Relaxed structures from a DFT study of one impact of a neutral 25 eV Ar atom on bare Cu(111); incident along the normal, on a line that passes 0.71 Å from Cu at the top and 1.90 Å from Cu at the top

They can include metastable forms, forms that only their symmetry keeps from distorting, and reference structures, such as a clean host or a free molecule. Many lattices were held, and may come from another functional. Learned potentials proposed many of the starting structures, and made any amorphous part.

A slab after an impact (155 Cu atoms), relaxed in r2SCAN with the first 31 atoms held:
155
Lattice="13.0813 5.035 0 -10.9011 8.8113 0 0 0 22.2" pbc="T T F"
Cu 0.727 1.259 2
Cu -1.453 2.518 2
Cu 2.907 2.518 2
Cu -3.634 3.776 2
Cu 0.727 3.776 2
Cu 5.087 3.776 2
Cu 9.448 3.776 2
Cu -5.814 5.035 2
Cu -1.454 5.035 2
Cu 2.907 5.035 2
Cu 7.267 5.035 2
Cu 11.628 5.035 2
Cu -3.634 6.294 2
Cu 0.727 6.294 2
Cu 5.087 6.294 2
Cu 9.448 6.294 2
Cu -5.814 7.552 2
Cu -1.454 7.552 2
Cu 2.907 7.552 2
Cu 7.267 7.553 2
Cu -7.994 8.811 2
Cu -3.634 8.811 2
Cu 0.727 8.811 2
Cu 5.087 8.811 2
Cu -5.814 10.07 2
Cu -1.453 10.07 2
Cu 2.907 10.07 2
Cu -3.634 11.329 2
Cu 0.727 11.329 2
Cu 5.087 11.329 2
Cu 2.907 12.587 2
Cu -0.733 1.26 4.08
Cu -2.916 2.514 4.081
Cu 1.451 2.517 4.083
Cu 5.822 2.522 4.091
Cu -0.725 3.783 4.08
Cu 3.635 3.781 4.09
Cu 7.987 3.78 4.09
Cu -2.906 5.029 4.08
Cu 1.46 5.037 4.084
Cu 5.807 5.03 4.11
Cu 10.174 5.033 4.083
Cu -5.082 6.298 4.079
Cu -0.734 6.296 4.079
Cu 3.637 6.3 4.101
Cu 7.988 6.291 4.089
Cu -7.263 7.548 4.081
Cu 1.453 7.543 4.085
Cu 5.819 7.546 4.102
Cu -2.908 7.553 4.078
Cu -9.443 8.814 4.081
Cu -5.093 8.814 4.082
Cu -0.723 8.815 4.08
Cu 3.636 8.806 4.089
Cu 7.986 8.815 4.086
Cu -7.266 10.08 4.083
Cu -2.907 10.063 4.082
Cu 1.458 10.064 4.082
Cu 5.811 10.062 4.084
Cu -0.737 11.326 4.082
Cu 3.634 11.329 4.083
Cu 1.452 12.579 4.081
Cu 2.179 1.261 6.159
Cu -0.005 2.518 6.156
Cu 4.358 2.521 6.171
Cu -2.19 3.779 6.156
Cu 2.182 3.786 6.165
Cu 6.54 3.77 6.205
Cu -4.367 5.033 6.156
Cu -0.002 5.031 6.156
Cu 4.37 5.033 6.204
Cu 8.707 5.03 6.168
Cu 13.08 5.033 6.156
Cu -6.545 6.296 6.157
Cu -2.179 6.298 6.155
Cu 2.18 6.293 6.174
Cu 6.535 6.296 6.2
Cu 10.894 6.291 6.157
Cu -8.721 7.548 6.158
Cu -4.359 7.548 6.156
Cu 0 7.55 6.156
Cu 4.357 7.542 6.2
Cu 8.717 7.549 6.162
Cu -6.535 8.817 6.157
Cu -2.188 8.81 6.156
Cu 2.182 8.809 6.166
Cu 6.536 8.808 6.177
Cu -4.36 10.074 6.163
Cu -0.002 10.059 6.158
Cu 4.366 10.06 6.167
Cu -2.181 11.328 6.165
Cu 2.177 11.323 6.159
Cu -0.006 12.585 6.156
Cu 0.721 1.259 8.231
Cu -1.458 2.513 8.23
Cu 2.91 2.524 8.243
Cu -3.643 3.775 8.23
Cu 0.716 3.78 8.233
Cu 9.437 3.766 8.239
Cu -5.817 5.03 8.236
Cu -1.462 5.032 8.23
Cu 11.612 5.028 8.23
Cu -3.645 6.296 8.23
Cu 0.726 6.3 8.235
Cu 9.433 6.296 8.238
Cu -1.457 7.544 8.231
Cu -5.817 7.554 8.231
Cu -8 8.812 8.232
Cu -3.629 8.815 8.235
Cu 0.717 8.806 8.238
Cu -5.812 10.071 8.24
Cu -1.459 10.064 8.235
Cu 2.902 10.053 8.242
Cu 0.725 11.326 8.232
Cu 5.086 11.323 8.236
Cu 2.904 12.58 8.231
Cu 5.084 3.78 8.3
Cu 2.903 5.031 8.269
Cu 7.27 5.031 8.287
Cu 5.085 6.289 8.305
Cu 2.912 7.545 8.277
Cu 7.253 7.544 8.268
Cu 5.081 8.811 8.28
Cu -3.644 11.322 8.279
Cu -0.741 1.259 10.307
Cu -2.925 2.51 10.309
Cu 1.444 2.512 10.31
Cu -0.739 3.772 10.309
Cu -2.913 5.025 10.309
Cu 1.435 5.031 10.316
Cu 10.169 5.032 10.312
Cu -5.097 6.289 10.305
Cu -0.744 6.294 10.308
Cu -7.275 7.544 10.309
Cu -2.919 7.541 10.313
Cu 1.443 7.54 10.337
Cu -9.465 8.805 10.31
Cu -5.098 8.808 10.309
Cu -0.73 8.809 10.318
Cu 7.983 8.815 10.317
Cu -7.278 10.065 10.31
Cu -2.908 10.051 10.348
Cu 1.443 10.065 10.315
Cu 5.801 10.056 10.341
Cu -0.744 11.323 10.314
Cu 3.628 11.326 10.31
Cu 1.443 12.577 10.307
Cu 5.806 2.508 10.38
Cu 3.614 3.776 10.379
Cu 7.984 3.771 10.361
Cu 5.801 5.025 10.393
Cu 3.624 6.296 10.386
Cu 7.983 6.289 10.355
Cu 5.809 7.548 10.386
Cu 3.614 8.809 10.376
